Relaxed point defects in Th2ZnGa3 (Fmmm)

Each is one defect in a periodic cell, named by the atoms that it adds and removes. Nearby atoms may have rearranged, and its site needn't be the most stable one. Unless it was free, the lattice is the bulk crystal's, which may come from another functional.

One Th vacancy (Ga30Th19Zn10), relaxed in PBEsol:
59
Lattice="-8.3425 4.2262 7.3218 -8.3425 4.2262 -7.3218 20.8562 -21.1309 0" pbc="T T T"
Ga 12.556 -16.916 -4.861
Ga -0.001 -4.235 -4.861
Ga -4.152 -0.01 -4.861
Ga 8.374 -12.698 -4.841
Ga 4.181 -8.452 -4.841
Th 6.277 -10.575 -3.65
Th -2.074 -2.059 -3.651
Th 10.505 -14.808 -3.648
Th 2.049 -6.343 -3.648
Th -6.228 2.039 -3.65
Zn 12.562 -16.893 -2.435
Zn 8.351 -12.698 -2.43
Zn 4.202 -8.453 -2.43
Zn -0.011 -4.257 -2.436
Zn -4.15 -0.01 -2.418
Ga 8.395 -14.787 -1.229
Ga 12.535 -14.802 -1.203
Ga 4.201 -10.551 -1.219
Ga 8.355 -10.599 -1.219
Ga 4.161 -6.364 -1.228
Ga 0.02 -6.348 -1.202
Ga -4.13 -2.1 -1.203
Ga 0 -2.147 -1.223
Ga -8.302 2.127 -1.222
Ga -4.171 2.08 -1.203
Th 6.256 -12.722 -0.052
Th 6.298 -8.428 -0.051
Th 10.448 -12.681 0.023
Th 2.105 -8.469 0.022
Th 2.104 -4.246 -0.008
Th -6.257 -0.006 0.03
Th -2.045 -0.014 0.029
Th -10.406 4.227 -0.008
Th 14.632 -16.937 0.072
Th -2.078 -4.213 0.072
Ga 12.538 -14.81 1.247
Ga 4.201 -10.56 1.231
Ga 8.349 -10.59 1.232
Ga 4.232 -6.368 1.232
Ga 0.015 -6.34 1.247
Ga 0.019 -2.145 1.239
Ga -8.32 2.125 1.24
Ga -12.535 6.348 1.232
Ga -4.175 -2.097 1.254
Ga -4.129 2.077 1.254
Zn 0.037 -4.245 2.45
Zn 12.518 -16.905 2.45
Zn 8.347 -12.68 2.458
Zn 4.21 -8.472 2.458
Zn -4.151 -0.01 2.459
Th 10.427 -14.786 3.676
Th 2.126 -6.365 3.676
Th -2.043 -2.11 3.67
Th -6.258 2.091 3.669
Ga 8.362 -12.699 4.894
Ga 4.188 -8.451 4.893
Ga 0.035 -4.244 4.872
Ga -4.152 -0.01 4.867
Ga -8.339 4.225 4.872

One Zn vacancy (Ga30Th20Zn9), relaxed in PBEsol:
59
Lattice="-8.3425 4.2262 7.3218 -8.3425 4.2262 -7.3218 20.8562 -21.1309 0" pbc="T T T"
Ga 8.34 -12.682 -4.864
Ga 4.181 -8.448 -4.857
Ga -0.01 -4.231 -4.857
Ga -4.168 0.003 -4.864
Ga -8.342 4.226 -4.754
Th 10.454 -14.799 -3.652
Th 6.259 -10.565 -3.664
Th 2.086 -6.339 -3.661
Th -2.087 -2.114 -3.664
Th -6.283 2.12 -3.652
Zn 8.34 -12.687 -2.437
Zn 4.177 -8.445 -2.436
Zn -0.006 -4.234 -2.436
Zn -4.169 0.008 -2.437
Ga 12.513 -14.908 -1.286
Ga -8.342 2.23 -1.286
Ga 8.343 -14.775 -1.229
Ga 8.341 -10.593 -1.229
Ga 4.176 -10.541 -1.232
Ga 4.169 -6.357 -1.225
Ga 0.002 -6.322 -1.225
Ga -4.17 -2.086 -1.229
Ga -0.005 -2.138 -1.232
Ga -4.172 2.096 -1.229
Th 14.59 -16.904 -0.007
Th 6.234 -12.681 0.003
Th 10.449 -12.678 0.003
Th 2.072 -8.456 0.005
Th 6.274 -8.453 0.006
Th -2.103 -4.226 0.006
Th 2.099 -4.222 0.005
Th -6.278 0 0.003
Th -2.062 0.003 0.003
Th -10.419 4.226 -0.007
Ga 8.342 -14.772 1.23
Ga 12.514 -14.795 1.201
Ga 4.174 -10.571 1.23
Ga 8.34 -10.591 1.233
Ga 4.174 -6.359 1.231
Ga -0.003 -6.32 1.231
Ga -4.168 -2.088 1.233
Ga -0.002 -2.107 1.23
Ga -8.343 2.117 1.201
Ga -4.171 2.093 1.23
Zn 8.337 -12.681 2.443
Zn 4.168 -8.458 2.445
Zn 0.004 -4.22 2.445
Zn -4.166 0.003 2.443
Zn -8.342 4.226 2.427
Th 10.435 -14.789 3.655
Th 6.227 -10.579 3.669
Th 2.086 -6.339 3.667
Th -2.056 -2.099 3.669
Th -6.263 2.11 3.655
Ga 8.337 -12.678 4.865
Ga 4.173 -8.465 4.893
Ga -0.002 -4.214 4.893
Ga -4.166 0 4.865
Ga -8.342 4.226 4.858

One Ga vacancy (Ga29Th20Zn10), relaxed in PBEsol:
59
Lattice="-8.3425 4.2262 7.3218 -8.3425 4.2262 -7.3218 20.8562 -21.1309 0" pbc="T T T"
Ga 8.345 -12.677 -4.862
Ga 4.179 -8.482 -4.865
Ga -0.003 -4.23 -4.865
Ga -4.176 0.009 -4.864
Ga -8.347 4.226 -4.85
Th 10.445 -14.786 -3.673
Th 6.251 -10.565 -3.668
Th 2.09 -6.344 -3.666
Th -2.091 -2.11 -3.66
Th -6.262 2.119 -3.656
Zn 12.515 -16.803 -2.383
Zn 8.337 -12.685 -2.435
Zn 4.178 -8.445 -2.434
Zn 0.005 -4.23 -2.44
Zn -4.172 0.007 -2.432
Ga -4.169 -2.113 -1.254
Ga 8.373 -14.772 -1.23
Ga 8.342 -10.595 -1.229
Ga 4.171 -10.545 -1.228
Ga -0.031 -6.316 -1.229
Ga 4.172 -6.349 -1.227
Ga -0.008 -2.14 -1.23
Ga -4.167 2.103 -1.228
Ga -8.341 2.15 -1.237
Th 14.598 -16.91 0.014
Th 6.237 -12.681 0.007
Th 10.466 -12.677 0.003
Th 2.075 -8.447 0.002
Th 6.272 -8.449 0.004
Th -2.122 -4.229 0.005
Th 2.102 -4.222 -0.001
Th -6.271 -0.003 -0.004
Th -2.07 0.001 0.002
Th -10.425 4.222 0.015
Ga 12.513 -14.815 1.096
Ga 8.34 -14.766 1.224
Ga 8.344 -10.591 1.228
Ga 4.17 -10.538 1.228
Ga 4.177 -6.353 1.227
Ga 0.008 -6.318 1.226
Ga -4.171 -2.1 1.223
Ga -0.006 -2.136 1.227
Ga -8.338 2.136 1.233
Ga -4.171 2.096 1.229
Zn 12.506 -16.875 2.436
Zn 8.345 -12.679 2.441
Zn 0.005 -4.23 2.441
Zn -4.17 0 2.436
Zn 4.176 -8.438 2.462
Th 6.241 -10.559 3.647
Th 10.437 -14.787 3.655
Th 2.097 -6.343 3.669
Th -2.085 -2.113 3.66
Th -6.259 2.115 3.66
Ga 8.347 -12.67 4.867
Ga 4.175 -8.564 4.922
Ga -0.005 -4.226 4.871
Ga -4.172 0.006 4.862
Ga -8.341 4.222 4.865
